Relaxed point defects in Lu14Si14O47 (P1)

Each is one defect in a periodic cell, named by the atoms that it adds and removes. Nearby atoms may have rearranged, and its site needn't be the most stable one. Unless it was free, the lattice is the bulk crystal's, which may come from another functional.

One Si vacancy (Lu28O94Si27, net moment 2 μB), relaxed in r2SCAN:
149
Lattice="1.9234 -0.3536 -9.2173 -0.6535 -8.861 -4.5941 -22.9319 -0.0912 -4.5974" pbc="T T T"
O -20.25 -8.265 -17.357
Si -19.574 -5.205 -15.696
O -15.727 -5.987 -15.113
O -20.109 -6.475 -14.853
O -6.874 -9.02 -14.822
O -13.534 -7.767 -14.8
O -19.612 -3.838 -14.789
O -17.162 -8.863 -14.721
Lu -8.941 -9.001 -13.818
Lu -15.6 -7.735 -13.779
Lu -8.32 -5.656 -13.82
Lu -14.943 -4.404 -13.8
Lu -21.493 -3.124 -13.829
Lu -22.01 -6.501 -13.692
Lu -18.075 -2.736 -13.687
Lu -19.194 -8.09 -13.616
O -10.81 -8.279 -12.79
O -17.454 -6.989 -12.752
O -3.708 -6.902 -12.825
O -10.324 -5.646 -12.79
O -6.705 -4.551 -12.814
O -13.322 -3.306 -12.785
O -16.903 -4.357 -12.739
O -20.061 -1.967 -12.717
O -1.335 -8.702 -12.557
O -20.895 -7.733 -12.559
O -8.122 -7.424 -12.512
O -14.733 -6.163 -12.481
O -21.347 -4.805 -12.452
O -10.618 -2.457 -12.499
O -17.295 -1.141 -12.419
Si -4.26 -8.152 -11.935
Si -10.862 -6.909 -11.905
Si -17.469 -5.623 -11.877
Si -6.746 -3.181 -11.93
Si -13.377 -1.932 -11.907
Si -20.243 -0.595 -11.818
O -1.694 -4.199 -11.565
O -5.789 -7.866 -11.516
O -12.399 -6.634 -11.476
O -18.987 -5.242 -11.455
O -8.276 -2.873 -11.491
O -14.917 -1.626 -11.508
Si -0.413 -8.882 -11.182
Si -7.34 -7.574 -11.107
Si -13.952 -6.329 -11.077
Si -20.541 -5.025 -11.064
Si -3.21 -3.856 -11.123
Si -9.835 -2.602 -11.093
Si -16.453 -1.322 -11.052
O -3.419 -8.318 -10.571
O -10.042 -7.063 -10.509
O -16.668 -5.817 -10.479
O 0.627 -4.571 -10.504
O -5.93 -3.348 -10.534
O -12.574 -2.093 -10.502
O -19.433 -0.769 -10.411
O -0.625 -7.501 -10.302
O -7.855 -8.843 -10.224
O -18.167 -8.669 -10.192
O -14.487 -7.593 -10.195
O -7.361 -6.205 -10.225
O -3.737 -5.131 -10.25
O -13.978 -4.963 -10.188
O -10.354 -3.87 -10.207
O -20.602 -3.648 -10.184
O -16.989 -2.615 -10.206
O -3.234 -2.487 -10.232
O -9.891 -1.231 -10.213
O -21.065 -6.241 -10.111
Lu -2.531 -6.741 -9.335
Lu -9.885 -8.823 -9.194
Lu -20.068 -7.965 -9.206
Lu -16.543 -7.582 -9.182
Lu -23.063 -6.263 -9.19
Lu -9.266 -5.479 -9.198
Lu -5.75 -5.11 -9.234
Lu -15.892 -4.231 -9.185
Lu -12.399 -3.85 -9.189
Lu -22.413 -2.939 -9.181
Lu -18.982 -2.586 -9.201
Lu -5.162 -1.776 -9.225
Lu -11.807 -0.504 -9.188
Lu -1.668 -1.476 -9.079
O -11.754 -8.1 -8.183
O -18.42 -6.872 -8.17
O -4.621 -6.725 -8.24
O -1.093 -5.648 -8.178
O -11.271 -5.473 -8.179
O -7.641 -4.39 -8.204
O -17.881 -4.228 -8.188
O -14.286 -3.125 -8.17
O -0.57 -3.026 -8.196
O -7.173 -1.753 -8.208
O -3.539 -0.652 -8.235
O -13.825 -0.494 -8.165
O -2.347 -8.516 -7.976
O -8.958 -7.267 -7.902
O -15.703 -6.009 -7.88
O -22.325 -4.677 -7.869
O -4.971 -3.538 -7.912
O -11.584 -2.274 -7.887
O -18.273 -1.096 -7.834
Si -5.169 -7.979 -7.388
Si -11.829 -6.731 -7.301
Si -18.443 -5.483 -7.307
Si -1.093 -4.287 -7.301
Si -7.707 -3.019 -7.326
Si -14.364 -1.756 -7.282
O -13.366 -6.456 -6.877
O -19.971 -5.134 -6.923
O -2.626 -3.891 -6.915
O -9.247 -2.75 -6.899
O -15.906 -1.498 -6.835
O -6.62 -7.704 -6.734
Si -8.231 -7.408 -6.468
Si -14.922 -6.158 -6.472
Si -4.176 -3.679 -6.507
Si -10.794 -2.436 -6.487
Si -2.435 -8.5 -6.38
Si -17.47 -1.202 -6.446
O -4.133 -8.18 -6.06
O -11.001 -6.89 -5.914
O -0.331 -4.411 -5.89
O -6.896 -3.167 -5.926
O -13.532 -1.912 -5.894
O -0.468 -1.244 -5.713
O -1.802 -7.229 -5.637
O -8.312 -6.033 -5.603
O -4.691 -4.951 -5.619
O -14.95 -4.784 -5.596
O -11.333 -3.698 -5.607
O -4.224 -2.298 -5.637
O -10.822 -1.069 -5.6
O -17.999 -2.439 -5.53
Lu -2.529 -1.235 -4.726
Lu -6.74 -4.912 -4.611
Lu -13.37 -3.676 -4.586
Lu -6.105 -1.587 -4.626
Lu -12.744 -0.332 -4.592
Lu -3.594 -6.464 -4.461
O -2.005 -5.418 -3.593
O -1.542 -2.788 -3.593
O -8.119 -1.57 -3.593
O -4.465 -0.49 -3.64
O -14.748 -0.322 -3.572
O -5.941 -3.337 -3.302
Si -2.038 -4.056 -2.693
O -1.65 -1.055 -1.043
